Relaxed point defects in Na3Al2V3O12 (Ia-3d)

Each is one defect in a periodic cell, named by the atoms that it adds and removes. Nearby atoms may have rearranged, and its site needn't be the most stable one. Unless it was free, the lattice is the bulk crystal's, which may come from another functional.

One O vacancy (Al8Na12O47V12), relaxed in r2SCAN:
79
Lattice="6.0481 6.0481 -6.0481 6.0481 6.0481 6.0481 6.0481 -6.0481 6.0481" pbc="T T T"
O 7.317 3.535 -3.442
Al 9.09 3.014 -2.997
Na 7.575 6.042 -3.001
O 9.546 4.795 -2.48
O 5.698 5.503 -1.785
Na 6.058 3.036 -1.489
O 8.591 2.546 -1.213
O 3.553 3.444 -1.234
O 9.613 8.648 -1.228
O 7.867 6.508 -0.537
O 10.375 0.441 -0.392
O 11.576 4.269 -0.445
Al 6.061 0.012 0.018
Na 3.037 1.537 0.043
Na 9.094 4.534 0.008
Al 6.083 6.042 -0.036
Al 12.107 6.066 0.017
V 9.096 7.566 0.004
V 9.099 1.508 0.057
O 5.529 1.785 0.474
O 6.601 4.271 0.478
O 10.337 6.509 0.544
O 11.605 10.402 0.54
O 1.758 -0.408 0.559
O 7.83 0.468 0.552
O 9.637 2.574 1.285
V 6.051 3.035 1.527
Na 12.119 3.141 1.537
V 12.111 9.095 1.547
O 5.598 -0.523 1.798
O 12.557 5.54 1.797
O 9.421 -1.281 2.493
O 3.485 1.249 2.518
O 8.651 4.808 2.475
O 7.292 2.527 2.588
O 4.801 3.564 2.579
O 10.856 8.556 2.578
Al 9.064 -3.023 3.032
V 4.542 0.003 3.042
Na 7.532 0.028 3.034
Al 15.125 3.04 3.035
V 7.587 6.042 2.981
Na 10.6 6.064 3.048
V 13.618 6.062 3.043
Al 9.082 3.025 3.052
V 10.419 -0.087 3.246
O 7.275 -2.54 3.527
O 13.342 2.504 3.46
O 10.856 3.579 3.517
O 9.47 1.302 3.612
O 14.67 4.819 3.574
O 8.615 7.279 3.556
O 6.491 5.482 4.198
O 5.593 0.537 4.287
O 12.562 6.59 4.287
Na 6.031 3.015 4.548
V 12.11 3.032 4.546
V 6.038 -3.052 4.577
O 8.535 3.55 4.824
O 7.823 -0.443 5.54
O 11.593 1.785 5.597
O 12.63 4.278 5.607
O 10.318 5.615 5.552
O 6.562 -4.295 5.678
Al 6.111 6 5.892
V 9.092 -1.492 6.026
Na 9.076 1.534 6.042
Na 15.132 4.545 6.13
V 9.071 4.568 6.081
O 6.574 1.814 6.515
O 10.346 -0.447 6.558
O 8.569 -2.527 7.297
O 14.586 2.538 7.305
O 9.601 3.494 7.308
Na 12.103 3.027 7.576
O 12.586 0.536 7.797
O 8.633 1.247 8.551
Na 10.589 -0.02 8.998
O 10.859 2.464 9.549
